Relaxed crystal structures

Rb2PtH4 (P42/mnm), relaxed in r2SCAN:
{"group": "P4_2/mnm", "cell": {"a": 5.868, "c": 8.418}, "sites": [["Rb", "4d", 0, 0.5, 0.25], ["Pt", "2a", 0, 0, 0], ["H", "4e", 0, 0, 0.1958], ["H", "4f", 0.1987, 0.1987, 0]]}

Rb3PdH3 (P4/mmm), relaxed in r2SCAN:
{"group": "P4/mmm", "cell": {"a": 5.349, "c": 6.095}, "sites": [["Rb", "1a", 0, 0, 0], ["Rb", "2e", 0, 0.5, 0.5], ["Pd", "1c", 0.5, 0.5, 0], ["H", "1b", 0, 0, 0.5], ["H", "2h", 0.5, 0.5, 0.2728]]}

RbGaH2 (Cmcm), relaxed in r2SCAN:
{"group": "Cmcm", "cell": {"a": 5.685, "b": 12.194, "c": 4.609}, "sites": [["Rb", "4c", 0, 0.3541, 0.25], ["Ga", "4c", 0, 0.0463, 0.25], ["H", "8g", 0.218, 0.1347, 0.25]]}

RbInH (R-3m), relaxed in r2SCAN:
{"group": "R-3m", "cell": {"a": 5.214, "c": 21.98}, "sites": [["Rb", "6c", 0, 0, 0.1008], ["In", "6c", 0, 0, 0.3241], ["H", "6c", 0, 0, 0.2365]]}

Rb2PdH2 (I4/mmm), relaxed in r2SCAN:
{"group": "I4/mmm", "cell": {"a": 4.304, "c": 12.77}, "sites": [["Pd", "2a", 0, 0, 0], ["H", "4e", 0, 0, 0.1325], ["Rb", "4e", 0, 0, 0.3646]]}

RbAlH2 (Cmcm), relaxed in r2SCAN:
{"group": "Cmcm", "cell": {"a": 5.714, "b": 12.514, "c": 4.77}, "sites": [["Rb", "4c", 0, 0.3497, 0.25], ["Al", "4c", 0, 0.0501, 0.25], ["H", "8g", 0.2224, 0.1369, 0.25]]}

Rb2In2H3 (C2/m), relaxed in r2SCAN:
{"group": "C2/m", "cell": {"a": 14.665, "b": 5.114, "c": 9.696, "beta": 98.46}, "sites": [["In", "4i", 0.0542, 0, 0.1388], ["In", "4i", 0.6374, 0, 0.2297], ["H", "4i", 0.9649, 0, 0.2587], ["H", "4i", 0.6709, 0, 0.4249], ["H", "4i", 0.7573, 0, 0.1879], ["Rb", "4i", 0.357, 0, 0.1304], ["Rb", "4i", 0.1348, 0, 0.5193]]}

Rb2Al2H3 (C2/m), relaxed in r2SCAN:
{"group": "C2/m", "cell": {"a": 14.175, "b": 4.798, "c": 9.434, "beta": 100.03}, "sites": [["Al", "4i", 0.0486, 0, 0.1399], ["Al", "4i", 0.6311, 0, 0.2282], ["H", "4i", 0.9603, 0, 0.2413], ["H", "4i", 0.6683, 0, 0.4099], ["H", "4i", 0.7418, 0, 0.1837], ["Rb", "4i", 0.352, 0, 0.1234], ["Rb", "4i", 0.1339, 0, 0.5252]]}
